Relaxed point defects in ZnSiAsP (I212121)

Each is one defect in a periodic cell, named by the atoms that it adds and removes. Nearby atoms may have rearranged, and its site needn't be the most stable one. Unless it was free, the lattice is the bulk crystal's, which may come from another functional.

One P vacancy (As12P11Si12Zn12, charge +1), loosely relaxed in r2SCAN+rVV10:
47
Lattice="-2.7273 -8.2387 -5.332 2.7273 -8.2387 5.332 -10.9092 0 0" pbc="T T T"
Zn -8.193 -6.802 -4.059
Si -10.908 -9.672 -4.017
Si -5.489 -9.632 -4.043
Zn -2.95 -7.15 -3.938
As -9.725 -5.417 -2.788
As -4.146 -10.969 -2.662
As -12.184 -8.238 -2.678
As -6.758 -8.19 -2.691
As -4.09 -5.457 -2.697
As -9.536 -10.964 -2.61
Si -5.465 -12.328 -1.286
Zn -2.707 -9.611 -1.254
Zn -8.149 -9.529 -1.254
Si -5.424 -6.852 -1.316
Si -10.906 -6.811 -1.312
Zn -8.202 -4.121 -1.309
Zn -2.676 -4.107 -1.242
Si -10.693 -12.35 -1.079
P -1.426 -0.183 -0.085
P -4.088 -13.593 -0.007
P -6.857 -11.081 -0.024
P -1.32 -11.077 0.014
P -9.544 -8.064 -0.007
P -4.088 -8.122 -0.003
P -6.828 -5.587 -0.044
P -1.347 -5.588 0.035
P -9.546 -2.662 -0.004
P -4.089 -2.673 -0.006
P -6.752 -0.181 0.075
Si -8.394 -12.35 1.073
Zn -5.471 -9.612 1.243
Zn -0.028 -9.525 1.244
Zn -5.5 -4.105 1.232
Si -2.712 -12.329 1.272
Si -8.182 -6.811 1.299
Si -2.753 -6.85 1.308
Zn 0.024 -4.122 1.304
As -9.554 -10.962 2.602
As -4.031 -10.972 2.651
As -6.904 -8.235 2.665
As -1.423 -8.191 2.681
As -4.091 -5.457 2.688
As -9.358 -5.418 2.78
Zn -5.229 -7.149 3.927
Si -8.178 -9.67 4.005
Si -2.691 -9.634 4.034
Zn 0.015 -6.803 4.046

One P vacancy (As12P11Si12Zn12, charge -1), loosely relaxed in r2SCAN+rVV10:
47
Lattice="-2.7273 -8.2387 -5.332 2.7273 -8.2387 5.332 -10.9092 0 0" pbc="T T T"
P -9.568 -8.366 -5.247
Si -5.427 -9.592 -4.067
Si -10.93 -9.652 -3.95
Zn -8.153 -6.886 -4.028
As -12.278 -8.059 -2.835
As -4.094 -5.481 -2.795
As -4.109 -10.964 -2.703
As -6.748 -8.282 -2.645
As -9.494 -5.502 -2.552
As -9.675 -11.141 -2.512
Si -5.419 -12.297 -1.28
Zn -2.7 -9.528 -1.339
Si -10.906 -6.874 -1.298
Si -5.412 -6.861 -1.337
Zn -2.723 -4.105 -1.313
Zn -8.191 -9.701 -1.226
Zn -8.135 -4.112 -1.16
Si -11.035 -12.695 -1.109
Zn -8.27 -14.732 -0.738
P -1.412 -11.098 -0.066
P -4.089 -13.608 0.002
P -9.544 -8.168 0.001
P -4.088 -8.12 0
P -6.761 -5.624 0.012
P -1.417 -5.623 -0.012
P -9.545 -2.623 0
P -4.089 -2.632 0.001
P -6.767 -11.096 0.067
Zn 0.102 -14.722 0.729
Si -8.054 -12.695 1.109
Zn 0.013 -9.703 1.227
Zn -0.045 -4.11 1.162
Si -2.759 -12.296 1.283
Zn -5.477 -9.528 1.339
Si -8.182 -6.874 1.299
Si -2.765 -6.861 1.336
Zn -5.456 -4.107 1.312
As -9.411 -11.14 2.513
As -1.431 -8.283 2.645
As -9.596 -5.502 2.552
As -4.071 -10.964 2.706
As -6.809 -8.06 2.836
As -4.081 -5.48 2.793
Si -8.16 -9.65 3.952
Zn -0.028 -6.886 4.028
Si -2.75 -9.594 4.068
P 1.39 -8.362 5.249

One P vacancy (As12P11Si12Zn12, atomic moments summing to 0.5 μB), loosely relaxed in r2SCAN+rVV10:
47
Lattice="-2.7273 -8.2387 -5.332 2.7273 -8.2387 5.332 -10.9092 0 0" pbc="T T T"
Si -10.903 -9.65 -4.002
Si -5.474 -9.604 -4.047
Zn -2.869 -7.022 -4.033
Zn -8.17 -6.815 -4.029
As -4.138 -10.96 -2.683
As -12.188 -8.192 -2.695
As -6.762 -8.224 -2.661
As -9.607 -5.434 -2.662
As -4.108 -5.444 -2.713
As -9.592 -11.017 -2.601
Si -5.45 -12.304 -1.274
Zn -2.712 -9.588 -1.274
Si -5.427 -6.851 -1.318
Si -10.883 -6.825 -1.292
Zn -2.69 -4.094 -1.264
Zn -8.163 -9.618 -1.24
Zn -8.168 -4.101 -1.24
Si -10.808 -12.49 -1.145
P -1.41 -0.142 -0.087
P -4.089 -13.595 -0.005
P -6.822 -11.093 0.03
P -1.356 -11.094 -0.04
P -9.545 -8.116 -0.005
P -4.088 -8.111 -0.006
P -6.803 -5.598 -0.018
P -1.375 -5.599 0.007
P -9.545 -2.618 -0.004
P -4.088 -2.643 -0.006
P -6.768 -0.142 0.078
Si -8.278 -12.49 1.134
Zn -0.019 -9.616 1.231
Zn -0.01 -4.103 1.231
Si -2.729 -12.305 1.264
Zn -5.466 -9.585 1.262
Si -2.751 -6.85 1.308
Si -8.204 -6.826 1.281
Zn -5.486 -4.094 1.253
As -9.495 -11.016 2.589
As -4.041 -10.959 2.672
As -6.898 -8.191 2.686
As -1.417 -8.222 2.653
As -9.478 -5.434 2.652
As -4.07 -5.445 2.704
Si -8.185 -9.65 3.991
Si -2.704 -9.604 4.036
Zn -5.31 -7.019 4.027
Zn -0.006 -6.814 4.019
